Relaxed surfaces of InGa2V9Mn12 (I4/mmm)

Miller indices refer to the conventional cell with roughly a = 6.0 Å, c = 18.1 Å. A slab's termination, or an adsorbate's site, needn't be the most stable one. Unless it was free, the lattice is the bulk crystal's, which may come from another functional.

A (001) slab (4 Ga, 2 In, 24 Mn and 18 V atoms, net moment 26.7 μB), relaxed in r2SCAN with the first 24 atoms held:
48
Lattice="6.0599 0 0 0 6.0599 0 0 0 31.1831" pbc="T T F"
Mn 1.515 1.515 11.825
Mn 4.545 1.515 11.825
Mn 1.515 4.545 11.825
Mn 4.545 4.545 11.825
Ga 0 0 13.286
V 3.03 0 13.327
V 0 3.03 13.327
V 3.03 3.03 13.313
Mn 1.483 1.483 14.813
Mn 4.577 1.483 14.813
Mn 1.483 4.577 14.813
Mn 4.577 4.577 14.813
V 0 0 16.37
V 3.03 0 16.37
V 0 3.03 16.37
In 3.03 3.03 16.37
Mn 1.483 1.483 17.926
Mn 4.577 1.483 17.926
Mn 1.483 4.577 17.926
Mn 4.577 4.577 17.926
V 3.03 0 19.413
V 0 3.03 19.413
V 3.03 3.03 19.427
Ga 0 0 19.453
In 0 0 7.047
V 3.03 0 7.356
V 0 3.03 7.356
V 3.03 3.03 7.476
Mn 1.525 1.525 8.837
Mn 4.535 1.525 8.837
Mn 1.525 4.535 8.837
Mn 4.535 4.535 8.837
V 3.03 0 10.347
V 0 3.03 10.347
V 0 0 10.355
Ga 3.03 3.03 10.367
Mn 1.522 1.522 20.904
Mn 4.537 1.522 20.904
Mn 1.522 4.537 20.904
Mn 4.537 4.537 20.904
V 0 0 22.393
V 3.03 0 22.436
V 0 3.03 22.436
Ga 3.03 3.03 22.432
Mn 1.487 1.487 23.921
Mn 4.573 1.487 23.921
Mn 1.487 4.573 23.921
Mn 4.573 4.573 23.921

A (110) slab (6 Ga, 3 In, 36 Mn and 27 V atoms, net moment 43.3 μB), relaxed in r2SCAN with the first 24 atoms held:
72
Lattice="8.57 0 0 -4.285 9.0898 0 0 0 25.318" pbc="T T F"
In 0 0 11.565
V 4.285 0 11.565
Mn 2.188 1.556 11.565
Mn 6.382 1.556 11.565
V 0 3.057 11.565
Ga 4.285 3.084 11.565
Mn -2.143 4.545 11.565
Mn 2.143 4.545 11.565
Ga 0 6.006 11.565
V 4.285 6.033 11.565
Mn -2.097 7.533 11.565
Mn 2.097 7.533 11.565
V 2.143 0 13.708
V 6.428 0 13.708
Mn 4.285 1.556 13.662
V 2.143 3.043 13.708
V 6.428 3.043 13.708
Mn 0 4.545 13.708
Mn 4.285 4.545 13.708
V -2.143 6.047 13.708
V 2.143 6.047 13.708
Mn 0 7.533 13.662
Mn 0 1.556 13.753
Mn 4.285 7.533 13.753
In 4.285 0 7.033
V 0 0 7.237
V 4.285 3.055 7.248
V 0 6.035 7.248
Mn 2.085 1.565 7.346
Mn 6.485 1.565 7.346
Ga 0 3.093 7.318
Mn -2.143 4.545 7.337
Mn 2.143 4.545 7.337
Ga 4.285 5.997 7.318
Mn -2.2 7.525 7.346
Mn 2.2 7.525 7.346
V 2.152 0 9.408
V 6.418 0 9.408
Mn 0 1.528 9.39
Mn 4.285 1.545 9.437
V 2.136 3.042 9.428
V 6.434 3.042 9.428
Mn 4.285 4.509 9.447
Mn 0 4.581 9.447
V -2.149 6.048 9.428
V 2.149 6.048 9.428
Mn 0 7.545 9.437
Mn 4.285 7.562 9.39
V 0 0 15.822
V 4.285 3.048 15.836
Ga 0 3.078 15.83
V 0 6.042 15.836
Ga 4.285 6.012 15.83
In 4.285 0 15.852
Mn 2.097 1.557 15.87
Mn 6.473 1.557 15.87
Mn -2.143 4.545 15.863
Mn 2.143 4.545 15.863
Mn -2.188 7.533 15.87
Mn 2.188 7.533 15.87
Mn 0 1.43 17.898
Mn 4.285 4.446 17.93
Mn 0 4.644 17.93
Mn 4.285 7.66 17.898
V 2.158 0 18.01
V 6.412 0 18.01
Mn 4.285 1.656 18.039
V 2.057 3.04 17.973
V 6.513 3.04 17.973
V -2.228 6.05 17.973
V 2.228 6.05 17.973
Mn 0 7.433 18.039

A (103) slab (6 Ga, 3 In, 36 Mn and 27 V atoms, net moment 43.4 μB), relaxed in r2SCAN with the first 24 atoms held:
72
Lattice="6.0599 0 0 -3.03 12.8549 0 0 0 25.3625" pbc="T T F"
Mn 1.483 2.09 11.596
Mn 4.577 2.09 11.596
V 0 4.285 11.603
In 3.03 4.285 11.603
Mn -1.483 6.479 11.61
Mn 1.483 6.479 11.61
Ga 0 8.608 11.641
V 3.03 8.579 11.612
Mn -1.515 10.712 11.603
Mn 1.515 10.712 11.603
V 0 12.846 11.594
Ga 3.03 12.817 11.565
V 0 2.142 13.746
V 3.03 2.142 13.746
Mn -1.515 8.57 13.746
Mn 1.515 8.57 13.746
V 0 10.693 13.726
V 3.03 10.703 13.736
Mn -1.547 12.848 13.693
Mn 1.547 12.848 13.693
Mn 1.483 4.291 13.798
Mn 4.577 4.291 13.798
V 0 6.437 13.755
V 3.03 6.446 13.765
In 3.03 8.572 7.086
V 0 0.004 7.294
Ga 0 4.233 7.309
V 3.03 4.268 7.271
V 0 8.573 7.279
Ga 3.03 0.035 7.375
Mn 1.517 2.131 7.355
Mn 4.543 2.131 7.355
Mn -1.479 6.36 7.38
Mn 1.479 6.36 7.38
Mn -1.48 10.778 7.401
Mn 1.48 10.778 7.401
V 0 2.138 9.45
V 3.03 2.113 9.441
Mn 1.512 4.273 9.422
Mn 4.548 4.273 9.422
V 3.03 6.438 9.448
Mn 1.487 0 9.479
Mn 4.573 0 9.479
V 0 6.42 9.462
Mn -1.486 8.574 9.482
Mn 1.486 8.574 9.482
V 0 10.727 9.475
V 3.03 10.717 9.472
Ga 3.03 8.535 15.836
In 3.03 -0.001 15.894
Mn 1.481 2.196 15.917
Mn 4.579 2.196 15.917
Ga 0 4.328 15.895
V 3.03 4.304 15.872
Mn -1.516 6.434 15.904
Mn 1.516 6.434 15.904
V 0 8.557 15.853
Mn -1.549 10.658 15.903
Mn 1.549 10.658 15.903
V 3.03 12.852 15.891
Mn -1.429 8.553 17.933
Mn 1.429 8.553 17.933
V 0 2.253 18.024
Mn 1.608 4.31 17.962
Mn 4.451 4.31 17.962
V 0 6.365 18.021
V 3.03 6.509 18.02
V 3.03 10.6 18.013
V 0 10.705 18.043
V 3.03 2.145 18.053
Mn -1.647 12.853 18.092
Mn 1.647 12.853 18.092

A (101) slab (4 Ga, 2 In, 24 Mn and 18 V atoms, net moment 28.6 μB), relaxed in r2SCAN with the first 20 atoms held:
48
Lattice="6.0599 0 0 -3.03 9.5815 0 0 0 26.0579" pbc="T T F"
V 0 1.929 11.117
Ga 3.03 1.967 11.13
Mn -1.483 6.678 11.069
Mn 1.483 6.678 11.069
Mn 1.547 0.049 12.053
Mn 4.513 0.049 12.053
V 0 4.778 12.067
V 3.03 4.765 12.062
Mn 1.515 2.874 13.029
Mn 4.545 2.874 13.029
V 0 7.665 13.029
In 3.03 7.665 13.029
V 0 0.984 13.996
V 3.03 0.971 13.991
Mn -1.483 5.699 14.004
Mn 1.483 5.699 14.004
Ga 0 3.781 14.928
V 3.03 3.82 14.941
Mn -1.483 8.652 14.989
Mn 1.483 8.652 14.989
In 0 0.17 7.032
V 3.03 0.032 7.263
V 0 2.906 8.295
Mn -1.507 7.73 8.307
Mn 1.507 7.73 8.307
V 3.03 2.879 8.41
V 3.03 5.728 9.129
Mn 1.527 1.003 9.218
Mn 4.533 1.003 9.218
Ga 0 5.686 9.161
Mn 1.503 3.82 10.16
Mn 4.557 3.82 10.16
V 0 8.642 10.162
V 3.03 8.639 10.161
Mn 1.526 1.922 15.922
Mn 4.534 1.922 15.922
V 0 6.688 15.922
V 3.03 6.696 15.886
Mn 1.562 4.796 16.835
Mn 4.498 4.796 16.835
Ga 0 9.561 16.907
V 3.03 9.558 16.87
V 3.03 2.773 17.813
V 0 2.869 17.773
Mn -1.551 7.596 17.799
Mn 1.551 7.596 17.799
Mn 1.441 0.919 18.762
Mn 4.619 0.919 18.762
